Relaxed surfaces of CuPt (R-3m)

Miller indices refer to the conventional cell with roughly a = 2.7 Å, c = 12.9 Å. A slab's termination, or an adsorbate's site, needn't be the most stable one. Unless it was free, the lattice is the bulk crystal's, which may come from another functional.

A (01-12) slab (4 Cu and 4 Pt atoms), relaxed in r2SCAN:
8
Lattice="2.7201 0 0 0 4.5301 0 0 0 20.8488" pbc="T T F"
Pt 0 1.45 7.133
Cu 1.36 3.686 7.13
Pt 1.36 0.622 9.328
Cu 0 2.893 9.319
Cu 1.36 2.084 11.53
Pt 0 4.355 11.521
Cu 0 1.291 13.719
Pt 1.36 3.527 13.716

A (01-12) slab with H2O added as an adsorbate (16 Cu, 2 H, 1 O and 16 Pt atoms), relaxed in r2SCAN with the first 16 atoms held:
35
Lattice="5.4403 4.5301 0 -5.4403 4.5301 0 0 0 20.8488" pbc="T T F"
Pt 0 1.45 5.883
Cu -4.08 3.686 5.88
Cu -1.36 3.686 5.88
Cu 1.36 3.686 5.88
Cu 4.08 3.686 5.88
Pt -2.72 5.98 5.883
Pt 0 5.98 5.883
Pt 2.72 5.98 5.883
Cu -2.72 2.893 8.069
Cu 0 2.893 8.069
Cu 2.72 2.893 8.069
Pt -4.08 5.152 8.078
Pt -1.36 5.152 8.078
Pt 1.36 5.152 8.078
Pt 4.08 5.152 8.078
Cu 0 7.423 8.069
Cu -1.353 2.064 10.307
Cu 1.352 2.065 10.3
Pt -2.723 4.338 10.263
Pt -0.001 4.34 10.265
Pt 2.724 4.339 10.264
Cu -1.354 6.601 10.27
Cu 1.355 6.6 10.269
Pt -0.001 8.885 10.283
Cu -2.722 5.802 12.45
Pt -4.073 3.483 12.455
Pt -1.362 3.531 12.461
Pt 1.359 3.524 12.459
Pt 4.072 3.484 12.456
Cu 0.001 5.8 12.476
Cu 2.721 5.799 12.464
Cu -0.018 1.256 12.569
O 0.147 1.186 14.812
H -4.822 4.875 14.896
H 0.812 1.867 14.978

A (01-12) slab with H2O added as an adsorbate (16 Cu, 2 H, 1 O and 16 Pt atoms), relaxed in r2SCAN with the first 16 atoms held:
35
Lattice="5.4403 4.5301 0 -5.4403 4.5301 0 0 0 20.8488" pbc="T T F"
Pt 0 1.45 5.883
Cu -4.08 3.686 5.88
Cu -1.36 3.686 5.88
Cu 1.36 3.686 5.88
Cu 4.08 3.686 5.88
Pt -2.72 5.98 5.883
Pt 0 5.98 5.883
Pt 2.72 5.98 5.883
Cu -2.72 2.893 8.069
Cu 0 2.893 8.069
Cu 2.72 2.893 8.069
Pt -4.08 5.152 8.078
Pt -1.36 5.152 8.078
Pt 1.36 5.152 8.078
Pt 4.08 5.152 8.078
Cu 0 7.423 8.069
Cu -1.36 2.08 10.303
Cu 1.367 2.073 10.275
Pt -2.713 4.335 10.276
Pt -0.007 4.335 10.276
Pt 2.724 4.347 10.257
Cu -1.36 6.601 10.287
Cu 1.353 6.603 10.275
Pt -0.004 8.877 10.257
Cu 0.021 1.298 12.43
Cu 2.7 5.828 12.43
Pt -4.097 3.533 12.457
Pt 1.377 3.533 12.457
Pt 4.08 3.539 12.463
Pt -1.36 3.561 12.506
Cu -2.732 5.836 12.461
Cu 0.011 5.836 12.461
O -1.36 3.347 14.897
H -2.129 2.772 15.004
H -0.592 2.772 15.004

A (01-12) slab with NH3 added as an adsorbate (16 Cu, 3 H, 1 N and 16 Pt atoms), relaxed in r2SCAN with the first 16 atoms held:
36
Lattice="5.4403 4.5301 0 -5.4403 4.5301 0 0 0 20.8488" pbc="T T F"
Pt 0 1.45 5.883
Cu -4.08 3.686 5.88
Cu -1.36 3.686 5.88
Cu 1.36 3.686 5.88
Cu 4.08 3.686 5.88
Pt -2.72 5.98 5.883
Pt 0 5.98 5.883
Pt 2.72 5.98 5.883
Cu -2.72 2.893 8.069
Cu 0 2.893 8.069
Cu 2.72 2.893 8.069
Pt -4.08 5.152 8.078
Pt -1.36 5.152 8.078
Pt 1.36 5.152 8.078
Pt 4.08 5.152 8.078
Cu 0 7.423 8.069
Cu -1.369 2.076 10.268
Cu 1.36 2.086 10.305
Pt 0.013 4.331 10.284
Pt 2.707 4.331 10.285
Pt -2.725 4.351 10.256
Cu -1.351 6.606 10.268
Cu 1.36 6.605 10.284
Pt 0.005 8.881 10.256
Cu -0.028 1.314 12.417
Cu -2.69 5.844 12.416
Cu -0.013 5.859 12.449
Cu 2.734 5.859 12.448
Pt -4.08 3.553 12.47
Pt -1.383 3.553 12.454
Pt 1.361 3.578 12.549
Pt 4.104 3.553 12.454
N 1.365 3.384 14.701
H 1.383 2.408 14.97
H 0.526 3.816 15.069
H 2.186 3.848 15.071

A (01-12) slab with NH3 added as an adsorbate (16 Cu, 3 H, 1 N and 16 Pt atoms), relaxed in r2SCAN with the first 16 atoms held:
36
Lattice="5.4403 4.5301 0 -5.4403 4.5301 0 0 0 20.8488" pbc="T T F"
Pt 0 1.45 5.883
Cu -4.08 3.686 5.88
Cu -1.36 3.686 5.88
Cu 1.36 3.686 5.88
Cu 4.08 3.686 5.88
Pt -2.72 5.98 5.883
Pt 0 5.98 5.883
Pt 2.72 5.98 5.883
Cu -2.72 2.893 8.069
Cu 0 2.893 8.069
Cu 2.72 2.893 8.069
Pt -4.08 5.152 8.078
Pt -1.36 5.152 8.078
Pt 1.36 5.152 8.078
Pt 4.08 5.152 8.078
Cu 0 7.423 8.069
Cu -1.352 2.068 10.302
Cu 1.351 2.068 10.302
Pt -2.726 4.338 10.263
Pt 0 4.342 10.265
Pt 2.726 4.338 10.263
Cu -1.35 6.605 10.259
Cu 1.349 6.605 10.259
Pt 0 8.899 10.296
Cu -2.722 5.792 12.446
Cu 2.721 5.792 12.446
Pt -4.069 3.461 12.452
Pt -1.361 3.527 12.455
Pt 1.361 3.527 12.455
Pt 4.069 3.461 12.453
Cu 0 5.79 12.479
Cu 0 1.23 12.638
N 0.001 1.22 14.726
H 0.8 0.691 15.056
H -0.843 0.77 15.061
H 0.047 2.16 15.103
